Relaxed structures: amorphous Zr59Si32Al9 oxide

A learned potential made each cell by melting and quenching, and DFT then relaxed it at 0 K.

A cell of the glass, with its volume free (Al4O68Si11Zr20), relaxed in r2SCAN+rVV10:
103
Lattice="10.9071 0 0 0 10.9071 0 0 0 10.9071" pbc="T T T"
O 2.748 6.245 0.056
Zr 7.67 6.923 0.338
Zr 4.911 10.241 0.263
O 0.926 4.119 0.507
O 10.095 0.496 0.652
Zr 1.31 7.695 0.74
O 5.971 8.379 0.73
O 8.493 5.082 0.942
O 10.737 6.489 1.025
Zr 4.375 5.084 1.122
Si 6.184 2.261 1.509
O 5.608 0.715 1.773
O 0.726 9.522 1.884
Si 10.306 10.55 2.017
O 7.641 2.44 2.137
O 5.064 3.309 2.112
O 4.076 9.337 2.077
Si 5.239 8.108 2.166
Al 0.962 3.94 2.327
O 8.029 7.245 2.29
O 10.044 3.565 2.395
O 2.82 4.578 2.432
O 4.749 6.615 2.445
O 8.961 9.764 2.426
O 2.23 7.434 2.488
Zr 9.526 5.873 2.861
O 1.615 2.475 3.02
O 10.531 0.761 3.132
Si 8.647 3.173 3.202
O 6.121 8.817 3.301
O 0.64 5.307 3.521
O 2.944 0.388 3.598
Zr 3.539 2.751 3.647
Zr 2.282 9.176 3.605
O 8.197 4.664 3.685
Zr 5.057 10.726 3.735
Zr 8.1 8.862 3.935
Zr 2.545 5.898 4.181
O 9.648 7.387 4.256
O 5.194 1.708 4.421
Zr 0.977 1.035 4.503
O 8.56 2.252 4.53
O 3.931 4.334 4.715
O 4.011 9.316 4.828
O 0.929 9.92 4.847
O 6.838 10.672 4.761
O 1.689 7.611 4.909
O 2.255 2.453 5.444
O 4.261 6.644 5.412
O 9.274 9.654 5.392
Zr 7.053 1.582 5.657
Zr 10.805 8.16 5.734
O 6.63 8.11 5.814
Al 4.85 8.192 5.85
O 10.757 1.053 6.219
O 6.304 3.379 6.24
O 2.278 5.272 6.364
O 10.845 4.28 6.606
Zr 4.452 4.988 6.628
O 6.759 5.693 6.67
Al 9.475 10.703 6.789
O 3.446 0.795 6.909
O 8.889 7.368 6.928
Si 2.612 2.19 7.011
Si 7.297 7.211 6.98
O 8.514 1.294 7.088
Si 0.933 5.377 7.284
O 0.401 6.911 7.309
Si 7.131 4.23 7.376
Zr 10.266 2.627 7.509
O 4.566 8.653 7.528
O 10.702 9.445 7.503
O 3.754 3.225 7.589
O 8.6 3.898 7.79
O 6.063 0.865 7.899
O 1.357 2.323 7.999
O 8.238 9.858 7.971
O 4.058 6.081 8.294
Zr 4.049 10.442 8.273
O 6.045 4.169 8.576
O 6.866 7.426 8.55
O 2.097 10.328 8.618
Si 7.181 10.845 8.733
Si 0.608 9.986 8.841
O 1.014 4.984 8.908
Zr 9.403 8.022 8.853
O 10.514 0.376 9.052
Zr 4.924 2.687 9.325
Zr 4.917 7.412 9.347
O 6.05 9.917 9.514
O 9.185 6.17 9.623
O 9.817 2.665 9.847
O 8.011 0.727 9.902
O 0.351 8.738 9.884
O 4.166 0.815 9.979
Si 9.562 1.085 10.191
Al 2.114 4.723 10.225
O 3.728 8.944 10.156
O 3.629 3.832 10.429
O 8.524 8.542 10.506
Zr 9.955 4.625 10.641
O 6.189 2.575 10.847
O 5.735 6.023 10.8

A cell of the glass, with its volume free (Al2O65Si11Zr20), relaxed in r2SCAN+rVV10:
98
Lattice="10.8318 0 0 0 10.8318 0 0 0 10.8318" pbc="T T T"
O 5.148 2.688 0.053
Si 8.303 8.06 0.113
O 8.755 9.637 0.088
Zr 2.315 9.756 0.117
O 6.634 7.924 0.254
O 1.463 4.962 0.71
O 0.677 2.413 0.807
O 2.049 8.052 1.059
O 6.932 5.098 1.164
O 6.021 0.442 1.421
Zr 8.573 3.966 1.547
O 2.898 0.296 1.569
O 8.062 2.079 1.564
Si 1.115 3.689 1.678
O 4.45 5.232 1.708
O 8.62 7.521 1.655
Si 7.218 0.938 2.399
O 2.521 3.361 2.423
Zr 6.147 6.706 2.48
O 10.669 4.114 2.618
Zr 2.594 7.476 2.816
Si 3.714 4.368 2.885
O 4.602 7.872 2.87
O 7.972 10.403 2.904
Si 2.604 0.222 3.123
Zr 8.942 8.762 3.311
O 10.598 9.96 3.357
O 8.267 4.381 3.566
O 2.379 9.488 3.567
O 1.372 1.084 3.719
O 6.634 1.728 3.729
O 4.674 3.376 3.734
O 2.913 5.542 3.697
O 9.653 1.773 3.797
O 0.768 7.221 3.836
O 5.884 5.586 3.976
O 3.909 0.477 4.122
Si 10.687 0.61 4.134
O 7.227 7.8 4.118
Al 5.015 1.771 4.352
Zr 9.94 3.631 4.633
Zr 6.659 3.993 4.817
O 2.744 7.77 5.148
Zr 0.726 8.825 5.117
O 9.526 8.342 5.286
Zr 3.918 9.365 5.338
O 6.032 9.812 5.316
Zr 2.006 5.897 5.546
Si 6.57 8.257 5.543
O 10.501 10.767 5.637
O 0.356 4.796 5.847
O 0.151 2.301 5.897
O 8.351 3.514 5.926
O 5.434 2.347 5.988
O 5.202 7.522 6.014
O 2.877 4.207 6.064
O 2.111 10.039 6.136
O 6.456 5.063 6.551
O 7.876 0.834 6.918
O 0.606 7.716 6.947
O 7.444 8.536 6.919
Zr 1.45 3.25 7.078
O 4.349 10.271 7.15
Zr 9.785 1.082 7.241
O 3.17 1.939 7.241
O 9.091 5.982 7.3
O 2.97 6.476 7.376
Zr 6.382 10.533 7.372
Si 4.701 2.481 7.467
Zr 9.364 7.898 7.497
Zr 4.958 5.951 7.692
Zr 8.112 4.461 7.833
Zr 2.473 0.081 7.947
O 9.7 3.104 8.028
O 0.856 1.382 8.245
O 4.635 3.916 8.153
Al 1.836 7.534 8.237
O 9.842 9.836 8.33
O 5.562 1.44 8.423
O 5.204 7.541 8.895
O 2.25 9.089 8.894
O 1.404 3.954 9.093
O 6.626 5.123 9.15
O 6.334 9.95 9.357
O 1.174 6.549 9.471
O 8.84 7.497 9.542
O 9.345 1.063 9.591
O 3.23 0.569 9.786
Zr 10.625 2.654 9.876
O 3.57 5.412 9.946
Si 9.808 10.361 9.912
Si 1.943 5.259 10.01
Si 5.586 8.613 10.008
Zr 5.111 0.728 10.493
O 9.376 4.04 10.549
Zr 5.321 4.565 10.629
O 0.427 10.345 10.591
O 4.414 9.333 10.825

A cell of the glass, with its volume free (Al4O66Si10Zr20), relaxed in r2SCAN+rVV10:
100
Lattice="10.8332 0 0 0 10.8332 0 0 0 10.8332" pbc="T T T"
Zr 9.485 3.715 0.255
Zr 6.224 10.048 0.407
O 4.956 2.488 0.574
O 5.133 8.252 0.706
O 7.471 3.911 0.762
O 2.311 8.828 0.767
Si 10.744 0.114 0.939
O 7.247 1.035 0.998
O 10.19 1.685 1.07
O 2.491 5.778 1.145
Zr 4.146 4.356 1.295
O 10.742 6.937 1.424
O 4.532 10.745 1.413
O 0.343 4.305 1.547
O 9.572 10.076 1.6
O 1.245 0.356 1.855
Si 1.009 5.833 1.882
O 7.231 9.139 1.944
Zr 9.169 8.005 2.13
Zr 1.104 2.449 2.304
O 2.988 2.961 2.262
O 5.33 5.762 2.264
O 7.748 6.568 2.351
Zr 2.826 9.788 2.452
Zr 4.683 1.616 2.597
Zr 5.839 7.659 2.613
Zr 8.414 0.996 2.686
Zr 7.137 4.615 2.681
O 8.789 3.045 2.812
O 5.574 3.44 2.763
O 3.844 8.173 3.163
O 1.392 6.063 3.418
O 6.421 0.772 3.474
O 3.382 0.55 3.7
O 9.668 8.192 3.927
O 1.489 9.108 3.925
O 9.774 0.103 4.015
O 0.481 2.672 4.034
Al 10.706 9.469 4.468
Zr 2.521 7.238 4.585
O 6.038 7.734 4.629
O 7.789 4.602 4.667
Zr 9.539 3.273 4.818
O 8.08 1.629 4.914
O 4.193 2.692 4.924
O 3.7 5.717 4.998
Si 6.664 0.537 5.097
O 5.252 10.24 5.166
O 10.438 4.946 5.304
O 7.635 10.166 5.649
Si 5.373 8.684 5.716
Al 9.065 0.345 5.816
Zr 3.889 0.997 5.885
O 1.984 0.484 5.987
O 1.181 7.014 6.099
O 10.353 1.731 6.22
Zr 4.016 4.242 6.215
O 3.79 8.415 6.15
O 10.516 10.057 6.206
Si 7.513 4.857 6.28
O 6.024 1.317 6.405
Si 0.565 5.569 6.41
O 5.976 4.553 6.601
Si 0.593 0.514 6.667
O 1.777 4.48 6.817
O 7.991 6.324 6.752
O 8.558 3.672 6.877
O 6.207 8.677 7.149
O 3.542 2.429 7.518
O 8.48 0.661 7.652
Al 3.406 9.097 7.791
O 4.353 10.638 7.785
O 10.613 5.526 7.859
Zr 6.551 10.688 7.933
Zr 9.485 2.384 8.18
O 3.885 5.093 8.21
O 1.768 9.548 8.232
O 0.511 0.913 8.251
Zr 7.564 7.501 8.294
Zr 1.817 4.486 8.906
O 6.468 6.081 8.98
O 9.503 7.688 8.971
O 3.855 7.972 8.999
Si 5.243 5.032 9.146
O 5.738 3.487 9.297
Si 10.426 6.401 9.253
Si 1.359 10.695 9.26
Zr 4.044 1.887 9.39
O 0.043 3.32 9.436
O 7.053 9.328 9.468
O 5.956 0.908 9.631
O 1.207 6.315 9.683
O 8.343 2.508 9.769
O 2.569 0.65 9.948
O 2.88 3.445 10.191
O 9.523 5.482 10.262
O 0.184 10.359 10.317
Al 6.685 2.463 10.627
O 4.614 5.567 10.566
Zr 3.398 7.43 10.768

A cell of the glass, with its volume free (Al2O65Si11Zr20), relaxed in r2SCAN+rVV10:
98
Lattice="10.6339 0 0 0 10.6339 0 0 0 10.6339" pbc="T T T"
O 2.805 3.978 0.088
Zr 9.824 0.702 0.192
Al 2.371 5.727 0.198
O 6.867 9.026 0.177
O 1.339 1.374 0.319
O 7.977 1.761 0.413
O 5.636 2.523 0.399
Si 2.822 0.651 0.533
O 2.686 9.672 0.548
O 9.224 7.484 0.687
O 0.701 5.352 0.804
O 8.356 4.485 0.859
Zr 1.172 3.351 1.28
O 5.791 0.219 1.415
Si 8.36 2.977 1.426
O 0.963 8.126 1.36
O 3.385 6.43 1.453
O 9.924 2.445 1.586
O 9.679 9.97 1.592
Si 6.259 9.301 1.66
Zr 5.433 6.102 1.784
Si 10.048 8.361 1.796
O 5.049 8.222 1.924
O 3.292 1.335 1.963
O 4.714 4.13 2.099
Zr 2.817 8.245 2.14
Zr 5.344 2.116 2.387
O 7.361 2.969 2.752
O 2.169 4.514 2.944
O 7.214 6.271 2.891
O 7.283 9.197 2.864
O 9.691 7.821 3.246
O 1.141 2.058 3.427
O 9.893 4.125 3.506
Si 3.748 4.388 3.5
O 4.725 5.767 3.746
O 5.044 0.514 3.823
O 2.109 7.1 3.772
O 2.959 9.497 3.752
O 4.026 2.822 3.979
Zr 8.028 4.881 4.02
Zr 2.789 0.892 4.132
Si 0.105 2.977 4.3
Zr 7.987 8.118 4.363
Al 1.547 5.5 4.469
Si 5.798 0.212 5.219
O 9.726 2.062 5.181
O 3.164 4.936 5.186
O 0.979 3.92 5.294
O 8.788 6.195 5.324
O 1.155 10.199 5.262
O 6.359 7.306 5.406
Zr 2.237 8.263 5.428
O 6.659 4.464 5.462
O 6.998 9.772 5.464
O 9.518 8.737 5.651
O 6.246 1.643 5.766
O 0.924 6.55 5.804
Zr 4.981 5.869 5.894
O 2.907 1.516 6.039
O 4.651 10.144 6.176
O 3.864 7.577 6.285
Si 10.603 9.758 6.266
Zr 2.636 3.48 6.697
Si 9.691 1.842 6.796
Zr 9.915 6.93 6.929
Zr 6.57 3.11 7.03
O 9.881 0.278 7.094
O 4.585 4.164 7.146
Zr 6.02 8.597 7.075
O 0.752 8.616 7.189
O 8.41 2.492 7.452
O 0.353 2.579 7.474
O 7.976 8.242 7.698
Zr 3.886 0.59 7.886
O 5.706 6.629 7.905
O 1.665 4.656 8.031
O 9.706 5.036 8.064
O 2.597 9.88 8.33
O 3.121 2.47 8.384
Si 0.265 3.949 8.38
O 5.653 1.874 8.463
O 5.572 9.926 8.572
O 6.554 4.241 8.805
O 10.227 7.289 8.999
Si 6.332 5.804 9.166
Zr 1.471 8.62 9.377
O 8.266 0.044 9.463
Zr 4.541 3.366 9.61
O 2.393 6.939 9.619
Zr 8.565 8.626 9.592
O 7.688 6.49 9.681
O 10.467 9.727 9.764
O 10.562 3.569 9.922
Zr 6.375 0.616 10.046
O 3.957 0.984 10.07
Zr 9.552 5.615 10.295
O 5.241 5.568 10.381

A cell of the glass, with its volume free (Al4O68Si11Zr20), relaxed in r2SCAN+rVV10:
103
Lattice="10.9638 0 0 0 10.9638 0 0 0 10.9638" pbc="T T T"
O 0.274 2.532 0.233
Si 1.558 3.525 0.363
O 0.675 8.719 0.717
O 3.842 0.873 0.809
O 3.662 5.683 0.788
O 4.955 3.39 1.015
Si 8.827 3.714 1.284
Zr 2.079 7.079 1.31
O 3.656 8.286 1.346
O 6.346 1.076 1.384
O 8.581 2.098 1.384
Si 4.926 1.84 1.509
O 6.03 8.463 1.918
O 8.075 10.389 1.948
O 1.963 3.73 1.96
O 7.566 4.462 2
O 0.02 0.135 2.057
O 10.138 4.202 2.132
O 8.844 8.029 2.202
Zr 10.56 9.05 2.349
Zr 3.932 4.392 2.478
Si 7.511 8.912 2.5
Al 7.743 1.09 2.616
Al 4.67 7.471 2.716
O 5.639 5.9 2.945
O 4.388 2.149 3.017
O 3.109 6.336 3.001
O 0.924 7.64 2.99
Si 7.022 5.118 3.368
Si 10.72 0.616 3.557
Zr 0.354 3.896 3.674
O 9.158 1.066 3.813
O 6.733 1.206 4.057
O 4.023 8.326 4.075
O 7.286 9.014 4.106
O 0.594 1.864 4.236
O 10.889 10.053 4.217
O 8.137 5.878 4.259
O 6.666 3.889 4.466
O 3.984 4.111 4.517
O 1.532 5.155 4.705
Zr 2.11 7.238 4.77
Zr 5.16 2.37 4.88
O 10.001 3.905 5.115
O 4.042 0.193 5.292
Al 4.003 9.399 5.403
Zr 8.034 0.921 5.654
O 2.283 9.149 5.722
Zr 8.138 4.667 5.941
O 0.384 7.514 5.905
Zr 7.255 8.388 6.021
Zr 2.883 4.447 6.243
O 9.952 0.304 6.313
O 3.533 2.387 6.269
O 6.661 6.367 6.343
O 3.305 6.495 6.326
Zr 0.336 9.646 6.253
Si 3.153 0.835 6.527
O 6.299 1.816 6.517
Zr 10.885 2.207 6.499
O 9.168 8.511 6.498
O 5.063 8.565 6.532
O 7.012 10.4 6.531
O 1.54 0.612 6.627
O 8.806 2.574 6.69
O 1.283 3.501 6.937
O 4.762 4.569 7.176
Zr 5.073 6.786 7.517
O 9.193 5.285 7.562
O 7.069 3.908 7.728
Zr 10.196 7.101 7.67
O 3.946 0.296 7.858
Zr 6.186 0.558 8.14
O 6.868 8.037 8.202
O 0.512 8.957 8.173
O 0.705 5.917 8.308
Si 5.577 3.825 8.377
O 10.453 2.231 8.704
Zr 8.707 3.44 8.838
O 5.018 2.385 8.873
O 7.923 10.372 8.861
O 3.2 5.417 8.986
Si 7.869 8.748 9.239
O 9.264 7.945 9.297
O 7.566 1.815 9.388
O 5.758 4.939 9.537
Si 1.746 5.897 9.476
O 1.353 0.572 9.717
O 4.837 7.43 9.744
Zr 3.486 1.1 9.846
Zr 1.319 9.404 9.911
O 5.558 10.902 9.992
Si 10.941 1.406 10.057
O 1.976 7.373 10.126
O 3.238 9.84 10.057
Al 4.431 5.747 10.237
O 2.658 2.906 10.336
O 9.84 0.313 10.49
O 8.891 4.11 10.674
O 7.21 9.047 10.729
Zr 7.812 0.308 10.798
O 1.206 5.085 10.837
Zr 5.014 9.048 10.892

A cell of the glass, with its volume free (Al2O65Si11Zr20), relaxed in r2SCAN+rVV10:
98
Lattice="10.996 0 0 0 10.996 0 0 0 10.996" pbc="T T T"
O 9.371 9.093 0.142
O 4.763 1.39 0.284
Zr 6.488 8.608 0.482
Zr 5.076 5.287 0.57
O 4.695 9.792 0.89
Zr 3.159 2.499 0.954
O 7.195 10.503 1.233
O 10.701 4.675 1.287
O 9.765 2.181 1.536
O 5.624 7.019 1.562
Si 9.5 8.564 1.684
O 1.362 2.595 1.79
O 10.508 7.325 1.833
Zr 5.45 0.423 1.963
Zr 8.759 0.535 2.031
Si 10.894 3.186 2.021
O 7.962 8.018 2.036
O 3.924 4.222 2.13
O 6.832 2.033 2.191
O 6.592 4.769 2.335
O 9.852 9.895 2.515
O 3.679 1.332 2.723
Si 6.794 3.342 3.153
Zr 10.543 5.926 3.247
Zr 6.834 6.666 3.243
O 10.736 3.744 3.541
Si 4.065 4.2 3.773
O 8.691 5.948 3.844
O 5.767 10.679 3.801
O 8.45 0.717 3.884
O 5.403 3.283 4.082
O 5.412 8.056 4.076
O 8.064 3.404 4.154
Al 3.131 1.559 4.382
O 4.07 5.647 4.417
O 2.874 3.326 4.471
O 1.191 5.584 4.553
O 10.811 7.61 4.624
Si 6.083 9.428 4.698
O 7.621 9.001 4.894
O 1.495 1.34 4.99
O 6.456 5.981 5.176
O 2.645 7.742 5.242
Zr 0.785 3.462 5.323
Si 1.203 7.046 5.337
O 4.235 0.959 5.649
Zr 8.44 1.578 5.59
Zr 4.548 7.078 5.729
Zr 8.102 4.924 5.789
O 10.343 2.135 6.043
Zr 9.335 8.704 5.967
O 5.083 9.439 6.058
O 10.143 4.716 6.179
O 7.149 3.106 6.337
O 9.391 10.812 6.285
Zr 0.422 0.339 6.436
O 8.712 6.833 6.49
O 0.316 9.306 6.46
O 6.91 0.584 6.632
Si 4.104 10.658 6.645
O 2.563 10.274 6.8
O 0.911 6.874 6.958
Zr 5.561 2.158 7.144
O 1.4 4.101 7.091
Al 0.121 5.422 7.596
O 5.902 7.109 7.673
O 3.525 7.735 7.732
O 3.76 2.64 7.802
O 8.178 8.866 7.77
O 4.075 5.329 7.92
O 4.806 0.166 8.044
Zr 1.682 8.743 7.981
O 7.385 4.838 8.089
O 0.806 0.773 8.312
Zr 7.932 6.843 8.442
Zr 7.309 10.528 8.353
Si 4.562 6.767 8.545
Zr 2.753 4.063 8.694
O 9.761 5.834 8.802
O 6.631 2.289 8.861
O 10.975 8.995 9.091
O 1.091 5.279 9.223
Si 7.315 3.712 9.315
O 8.945 10.917 9.353
O 2.707 9.539 9.524
O 6.07 9.756 9.733
Si 0.929 1.216 9.861
O 8.803 3.5 9.903
O 0.605 2.809 9.958
Si 10.127 9.997 10.011
O 4.609 6.749 10.146
Zr 4.137 10.692 10.096
Zr 10.483 4.499 10.236
O 7.404 7.338 10.264
O 2.473 1.167 10.407
O 6.375 4.374 10.474
O 0.055 0.154 10.746
O 3.499 4.067 10.651
